Relaxed surfaces of SrIr2O6 (Pnma)

Miller indices refer to the conventional cell with roughly a = 10.9 Å, b = 7.4 Å, c = 5.4 Å. A slab's termination, or an adsorbate's site, needn't be the most stable one. Unless it was free, the lattice is the bulk crystal's, which may come from another functional.

A (010) slab (16 Ir, 48 O and 8 Sr atoms), relaxed in r2SCAN with the first 28 atoms held:
72
Lattice="5.543 0 0 0 10.8869 0 0 0 28.7804" pbc="T T F"
O 0.775 2.355 12.839
O 1.997 7.798 12.839
O 1.199 5.191 12.97
O 1.573 10.635 12.97
Ir 2.479 1.521 13.259
Ir 5.251 3.922 13.253
Ir 0.292 6.965 13.259
Ir 3.064 9.366 13.253
O 3.97 0.252 13.541
O 4.344 5.696 13.541
O 3.546 3.088 13.673
O 4.768 8.532 13.673
O 1.912 1.408 15.108
O 0.264 3.844 15.108
Sr 2.554 4.954 15.108
O 0.86 6.851 15.108
O 2.508 9.287 15.108
Sr 0.218 10.398 15.108
O 3.546 3.088 16.542
O 4.768 8.532 16.542
O 3.97 0.252 16.674
O 4.344 5.696 16.674
Ir 2.479 1.521 16.956
Ir 5.251 3.922 16.963
Ir 0.292 6.965 16.956
Ir 3.064 9.366 16.963
O 1.199 5.191 17.245
O 1.573 10.635 17.245
O 1.922 1.4 7.768
O 0.181 3.86 7.764
Sr 2.439 4.881 7.769
O 0.85 6.844 7.768
O 2.59 9.303 7.764
Sr 0.332 10.325 7.769
O 3.507 3.113 9.108
O 4.808 8.556 9.109
O 4 0.254 9.23
O 4.315 5.698 9.23
Ir 2.448 1.501 9.513
Ir 5.239 3.918 9.53
Ir 0.324 6.944 9.513
Ir 3.075 9.362 9.53
O 1.223 5.173 9.847
O 1.548 10.617 9.847
O 0.779 2.385 10.022
O 1.992 7.828 10.022
Sr 5.309 0.503 11.408
O 2.999 1.586 11.396
O 4.709 4.039 11.407
Sr 3.006 5.946 11.408
O 5.316 7.029 11.396
O 3.605 9.483 11.407
O 0.785 2.378 17.46
O 1.987 7.821 17.46
O 3.182 1.641 18.748
O 5.131 7.087 18.748
O 4.525 3.991 18.766
O 3.789 9.433 18.766
Sr 5.387 0.484 18.881
Sr 2.927 5.927 18.881
O 0.918 2.529 20.546
Ir 5.259 3.991 20.537
O 1.15 5.313 20.501
O 1.848 7.976 20.538
Ir 3.053 9.436 20.537
O 1.62 10.758 20.504
Ir 2.554 1.606 20.579
Ir 0.216 7.049 20.579
O 3.915 0.238 20.928
O 4.399 5.683 20.93
O 3.708 3.001 21.125
O 4.602 8.442 21.124

A (010) slab (16 Ir, 48 O and 8 Sr atoms), relaxed in r2SCAN:
72
Lattice="5.543 0 0 0 10.8869 0 0 0 30.2152" pbc="T T F"
O 0.229 3.888 7.746
Sr 2.473 4.929 7.772
O 0.93 6.883 7.806
O 4.561 8.387 9.031
O 3.493 3.066 9.097
O 3.878 0.217 9.246
O 4.323 5.679 9.213
Ir 5.277 3.913 9.498
Ir 0.291 6.973 9.506
Ir 2.516 1.487 9.734
Ir 3.08 9.325 9.658
O 1.652 10.641 9.823
O 0.755 2.268 9.853
O 1.233 5.21 9.857
O 1.892 7.916 10.131
Sr 5.348 0.485 11.348
O 4.753 4.043 11.378
Sr 3.002 5.93 11.413
O 5.269 7.041 11.395
O 3.163 1.797 11.482
O 3.765 9.453 11.467
O 0.786 2.357 12.817
O 1.996 7.802 12.854
O 1.597 10.647 12.917
O 1.207 5.2 12.972
Ir 5.256 3.932 13.244
Ir 0.278 6.968 13.243
Ir 2.488 1.53 13.301
Ir 3.051 9.353 13.274
O 3.976 0.247 13.524
O 4.34 5.698 13.549
O 3.56 3.102 13.71
O 4.767 8.527 13.701
O 1.897 1.391 15.126
O 0.286 3.842 15.09
Sr 2.556 4.968 15.126
O 0.873 6.834 15.09
O 2.483 9.285 15.125
Sr 0.215 10.412 15.09
O 3.546 3.082 16.515
O 4.753 8.546 16.506
O 3.973 0.254 16.667
O 4.337 5.689 16.692
Ir 5.263 3.909 16.941
Ir 0.282 6.972 16.916
Ir 2.492 1.524 16.973
Ir 3.058 9.375 16.971
O 1.565 10.643 17.244
O 1.173 5.203 17.299
O 0.775 2.358 17.362
O 1.984 7.802 17.4
O 4.548 4.008 18.748
O 5.15 7.239 18.734
Sr 5.311 0.484 18.802
O 3.045 1.595 18.821
O 3.562 9.484 18.838
Sr 2.965 5.929 18.868
O 0.878 2.469 20.086
O 1.119 5.196 20.393
O 2.014 7.71 20.362
O 1.538 10.651 20.359
Ir 0.253 6.929 20.482
Ir 5.233 3.88 20.557
Ir 2.479 1.527 20.71
Ir 3.035 9.354 20.719
O 3.989 0.232 21.003
O 4.436 5.658 20.97
O 4.819 8.507 21.12
O 3.752 2.941 21.184
O 1.842 1.437 22.411
Sr 0.297 10.37 22.444
O 2.54 9.329 22.471

A (201) slab (24 Ir, 72 O and 12 Sr atoms), relaxed in r2SCAN:
108
Lattice="7.4076 0 0 0 15.5378 0 0 0 26.489" pbc="T T F"
O 0.348 14.654 7.746
O 3.356 14.654 7.746
O 1.852 1.42 7.791
O 5.556 13.18 7.779
Sr 1.852 4.081 8.072
Ir 0.036 0.923 8.233
Ir 3.668 0.923 8.233
O 5.556 0.644 8.26
Ir 3.744 12.877 8.337
Ir 7.367 12.877 8.337
O 3.989 11.039 8.362
O 7.123 11.039 8.362
O 1.852 12.487 8.529
O 0.396 6.008 8.637
O 3.308 6.008 8.637
O 3.928 2.865 8.721
O 7.183 2.865 8.721
Sr 5.556 9.317 9.16
Sr 1.852 10.222 9.489
O 5.556 6.855 9.844
O 4.081 13.393 10.139
O 7.03 13.393 10.139
O 0.293 0.933 10.155
O 3.411 0.933 10.155
O 0.272 8.421 10.18
O 3.432 8.421 10.18
O 1.852 3.305 10.353
Ir 0.002 6.437 10.353
Ir 3.702 6.437 10.353
Ir 3.724 2.833 10.67
Ir 7.388 2.833 10.67
O 1.852 6.162 10.926
Sr 5.556 15.314 10.856
O 5.556 2.284 11.001
O 4.132 4.693 11.069
O 6.979 4.693 11.069
O 0.406 10.837 11.469
O 3.297 10.837 11.469
O 5.556 9.401 11.627
O 1.852 13.215 11.654
Sr 1.852 0.256 11.985
Ir 0.023 12.702 11.951
Ir 3.681 12.702 11.951
Ir 0.002 9.031 12.104
Ir 3.702 9.031 12.104
O 4.025 7.091 12.234
O 7.087 7.091 12.234
O 5.556 12.281 12.177
O 0.409 2.299 12.52
O 3.294 2.299 12.52
O 1.852 8.683 12.537
O 3.975 14.607 12.592
O 7.136 14.607 12.592
Sr 5.556 5.308 13.094
Sr 1.852 6.275 13.396
O 0.271 12.514 13.898
O 3.433 12.514 13.898
O 5.556 2.901 13.953
O 4.113 9.285 13.97
O 6.998 9.285 13.97
O 0.321 4.493 14.257
O 3.383 4.493 14.257
O 1.852 14.84 14.313
Ir 3.705 2.552 14.387
Ir 7.406 2.552 14.387
Sr 5.556 11.327 14.505
Ir 3.727 14.419 14.539
Ir 7.384 14.419 14.539
O 5.556 13.906 14.836
O 1.852 2.182 14.864
O 4.11 0.747 15.021
O 7.001 0.747 15.021
O 0.428 6.891 15.421
O 3.275 6.891 15.421
O 1.852 9.299 15.49
O 5.556 5.421 15.564
Sr 1.852 11.807 15.633
Ir 0.02 8.751 15.82
Ir 3.684 8.751 15.82
Ir 3.706 5.147 16.138
Ir 7.406 5.147 16.138
O 5.556 8.279 16.138
O 3.976 3.162 16.31
O 7.136 3.162 16.31
O 3.997 10.65 16.335
O 7.115 10.65 16.335
O 0.378 13.728 16.351
O 3.326 13.728 16.351
O 1.852 4.729 16.647
Sr 5.556 1.362 17
Sr 1.852 2.267 17.33
O 0.224 8.719 17.77
O 3.48 8.719 17.77
O 4.099 5.576 17.853
O 7.012 5.576 17.853
O 5.556 14.634 17.96
O 0.285 0.545 18.126
O 3.419 0.545 18.126
O 1.852 10.939 18.231
Ir 0.04 14.244 18.152
Ir 3.663 14.244 18.152
Ir 3.74 10.661 18.257
Ir 7.372 10.661 18.257
Sr 5.556 7.503 18.418
O 5.556 10.164 18.699
O 4.051 12.468 18.744
O 7.06 12.468 18.744
O 1.852 13.942 18.711

A (001) slab (16 Ir, 48 O and 8 Sr atoms), relaxed in r2SCAN:
72
Lattice="7.4076 0 0 0 10.8869 0 0 0 26.1117" pbc="T T F"
O 0.29 5.174 7.834
O 3.414 5.174 7.834
O 5.556 6.897 8.197
O 0.348 2.254 8.271
O 3.356 2.254 8.271
O 5.556 3.696 8.623
Ir 3.754 6.893 8.759
Ir 7.357 6.893 8.759
Sr 5.556 1.285 8.959
O 1.852 7.118 9.002
Sr 1.852 0.544 9.195
Ir 0.037 3.846 9.169
Ir 3.667 3.846 9.169
O 4.013 8.583 9.581
O 7.098 8.583 9.581
O 1.852 3.973 9.858
O 3.999 5.575 10.142
O 7.112 5.575 10.142
O 3.969 0.252 10.457
O 7.142 0.252 10.457
O 1.852 9.516 10.832
O 4.154 3.008 10.875
O 6.957 3.008 10.875
Ir 3.709 9.354 11.341
Ir 7.402 9.354 11.341
O 1.852 1.545 11.486
Sr 1.852 5.877 11.466
O 5.556 9.234 11.833
Sr 5.556 4.803 11.937
Ir 0.003 1.464 12.038
Ir 3.701 1.464 12.038
O 0.398 7.717 12.331
O 3.306 7.717 12.331
O 5.556 1.361 12.552
O 0.276 10.557 12.906
O 3.428 10.557 12.906
O 0.276 5.113 13.211
O 3.428 5.113 13.211
O 5.556 6.806 13.564
O 0.398 2.276 13.782
O 3.306 2.276 13.782
Ir 0.003 6.909 14.077
Ir 3.701 6.909 14.077
Sr 5.556 10.247 14.179
O 5.556 3.791 14.283
Sr 1.852 0.436 14.65
O 1.852 6.989 14.629
Ir 3.709 3.911 14.776
Ir 7.402 3.911 14.776
O 4.154 8.452 15.24
O 6.958 8.452 15.24
O 1.852 4.071 15.285
O 3.97 5.696 15.658
O 7.141 5.696 15.658
O 3.999 0.134 15.973
O 7.112 0.134 15.973
O 1.852 9.418 16.256
O 4.014 3.141 16.536
O 7.098 3.141 16.536
Sr 1.852 5.988 16.92
Ir 0.037 9.29 16.945
Ir 3.667 9.29 16.945
O 1.852 1.675 17.114
Sr 5.556 6.729 17.157
Ir 3.754 1.45 17.357
Ir 7.357 1.45 17.357
O 5.556 9.141 17.491
O 0.348 7.699 17.843
O 3.356 7.699 17.843
O 5.556 1.454 17.919
O 0.29 10.618 18.281
O 3.414 10.618 18.281

A (301) slab (32 Ir, 96 O and 16 Sr atoms), relaxed in r2SCAN:
144
Lattice="7.4076 0 0 0 19.8758 0 0 0 27.6004" pbc="T T F"
O 4.162 2.627 7.9
O 6.949 2.627 7.9
O 0.254 6.084 8.394
O 3.45 6.084 8.394
O 3.957 16.118 8.513
O 7.155 16.118 8.513
O 5.556 18.318 8.451
Sr 5.556 4.614 8.799
O 0.38 19.806 8.84
O 3.324 19.806 8.84
Ir 3.749 17.922 8.906
Ir 7.363 17.922 8.906
Sr 5.556 14.38 9.048
O 1.852 17.57 9.041
O 1.852 2.225 9.089
O 5.556 11.611 9.112
Ir 3.717 1.665 9.34
Ir 7.394 1.665 9.34
O 1.852 8.077 9.526
Sr 1.852 15.1 9.476
Ir 0.035 7.486 9.568
Ir 3.668 7.486 9.568
Ir 3.728 11.219 9.598
Ir 7.383 11.219 9.598
O 5.556 1.111 9.68
Sr 1.852 4.586 9.685
O 5.556 7 9.667
O 4.145 9.284 9.664
O 6.966 9.284 9.664
O 1.852 10.907 9.657
O 0.243 13.192 9.748
O 3.461 13.192 9.748
O 4 3.402 10.373
O 7.111 3.402 10.373
O 4.119 18.026 10.789
O 6.993 18.026 10.789
O 0.358 6.135 10.945
O 3.346 6.135 10.945
O 0.296 1.197 11.265
O 3.407 1.197 11.265
O 5.556 13.739 11.414
O 4.009 11.396 11.53
O 7.102 11.396 11.53
O 0.381 15.259 11.513
O 3.323 15.259 11.513
Ir 0.003 13.347 11.784
Ir 3.7 13.347 11.784
Sr 5.556 9.404 11.88
Sr 5.556 19.838 11.874
O 1.852 3.392 12.035
O 1.852 12.894 12.087
O 1.852 17.508 12.141
Ir 0 2.879 12.266
Ir 3.703 2.879 12.266
Sr 1.852 10.332 12.404
Ir 0.009 16.966 12.371
Ir 3.695 16.966 12.371
O 5.556 2.395 12.47
O 5.556 6.814 12.468
O 5.556 16.468 12.569
Ir 0.004 6.444 12.824
Ir 3.7 6.444 12.824
O 0.265 8.434 12.806
O 3.439 8.434 12.806
Sr 1.852 0.078 12.851
O 4.054 4.551 13.212
O 7.057 4.551 13.212
O 1.852 6.142 13.249
O 3.991 18.7 13.373
O 7.121 18.7 13.373
O 4.073 13.407 13.703
O 7.038 13.407 13.703
O 0.37 1.831 13.898
O 3.334 1.831 13.898
O 0.287 16.414 14.228
O 3.417 16.414 14.228
O 5.556 9.096 14.352
O 0.35 10.687 14.389
O 3.353 10.687 14.389
O 3.969 6.804 14.796
O 7.143 6.804 14.796
Ir 3.708 8.793 14.777
Ir 7.403 8.793 14.777
Sr 5.556 15.159 14.751
O 1.852 18.645 15.032
O 1.852 8.425 15.133
O 1.852 12.843 15.131
Sr 5.556 4.906 15.197
Ir 3.713 18.147 15.231
Ir 7.399 18.147 15.231
Ir 0 12.359 15.336
Ir 3.704 12.359 15.336
O 5.556 2.344 15.514
O 5.556 17.606 15.46
O 5.556 11.846 15.567
Sr 1.852 5.834 15.722
Sr 1.852 15.276 15.727
Ir 3.707 1.891 15.817
Ir 7.404 1.891 15.817
O 0.306 3.842 16.072
O 3.398 3.842 16.072
O 4.085 19.854 16.088
O 7.026 19.854 16.088
O 1.852 1.499 16.188
O 4 14.041 16.336
O 7.111 14.041 16.336
O 4.062 9.103 16.657
O 7.05 9.103 16.657
O 0.415 17.087 16.813
O 3.289 17.087 16.813
O 0.296 11.835 17.228
O 3.407 11.835 17.228
O 3.947 2.046 17.853
O 7.165 2.046 17.853
O 5.556 4.331 17.944
O 0.442 5.954 17.938
O 3.262 5.954 17.938
O 1.852 8.238 17.934
Sr 5.556 10.652 17.917
O 1.852 14.127 17.921
Ir 0.025 4.019 18.003
Ir 3.679 4.019 18.003
Ir 3.739 7.752 18.034
Ir 7.372 7.752 18.034
Sr 5.556 0.138 18.124
O 5.556 7.161 18.076
Ir 0.013 13.573 18.262
Ir 3.691 13.573 18.262
O 1.852 3.627 18.49
O 5.556 13.013 18.512
Sr 1.852 0.859 18.553
O 5.556 17.544 18.561
Ir 0.045 17.192 18.696
Ir 3.659 17.192 18.696
Sr 1.852 10.624 18.802
O 4.084 15.308 18.761
O 7.028 15.308 18.761
O 0.253 18.996 19.088
O 3.451 18.996 19.088
O 3.957 9.154 19.208
O 7.154 9.154 19.208
O 1.852 16.796 19.15
O 0.458 12.611 19.701
O 3.246 12.611 19.701
